Relaxed crystal structures

DyCuCd (P-62m), relaxed in r2SCAN:
{"group": "P-62m", "cell": {"a": 7.39, "c": 3.887}, "sites": [["Dy", "3f", 0.412, 0, 0], ["Cu", "1a", 0, 0, 0], ["Cu", "2d", "1/3", "2/3", 0.5], ["Cd", "3g", 0.7499, 0, 0.5]]}

DyCuAl3 (I4mm), relaxed in PBEsol:
{"group": "I4mm", "cell": {"a": 4.09, "c": 10.594}, "sites": [["Dy", "2a", 0, 0, 0], ["Cu", "2a", 0, 0, 0.6254], ["Al", "2a", 0, 0, 0.4072], ["Al", "4b", 0, 0.5, 0.2468]]}

DyCu4Ag (F-43m), relaxed in PBEsol:
{"group": "F-43m", "cell": {"a": 7.018}, "sites": [["Dy", "4a", 0, 0, 0], ["Ag", "4c", 0.25, 0.25, 0.25], ["Cu", "16e", 0.6241, 0.6241, 0.6241]]}

DyCuZnAl2 (I4mm), relaxed in PBEsol:
{"group": "I4mm", "cell": {"a": 4.029, "c": 10.626}, "sites": [["Dy", "2a", 0, 0, 0], ["Cu", "2a", 0, 0, 0.6174], ["Zn", "2a", 0, 0, 0.3967], ["Al", "4b", 0, 0.5, 0.2464]]}

DyCu2Al2 (I4/mmm), relaxed in PBEsol:
{"group": "I4/mmm", "cell": {"a": 3.978, "c": 10.564}, "sites": [["Dy", "2a", 0, 0, 0], ["Al", "4d", 0, 0.5, 0.25], ["Cu", "4e", 0, 0, 0.3878]]}

DyCuZnGa2 (I4mm), relaxed in PBEsol:
{"group": "I4mm", "cell": {"a": 4.044, "c": 10.373}, "sites": [["Dy", "2a", 0, 0, 0], ["Cu", "2a", 0, 0, 0.6188], ["Zn", "2a", 0, 0, 0.3949], ["Ga", "4b", 0, 0.5, 0.2468]]}

DyNiCuSi2 (P4/nmm), relaxed in r2SCAN:
{"group": "P4/nmm", "origin": 2, "cell": {"a": 3.945, "c": 9.686}, "sites": [["Dy", "2c", 0.25, 0.25, 0.2454], ["Ni", "2a", 0.75, 0.25, 0], ["Cu", "2b", 0.75, 0.25, 0.5], ["Si", "2c", 0.25, 0.25, 0.8806], ["Si", "2c", 0.25, 0.25, 0.6351]]}
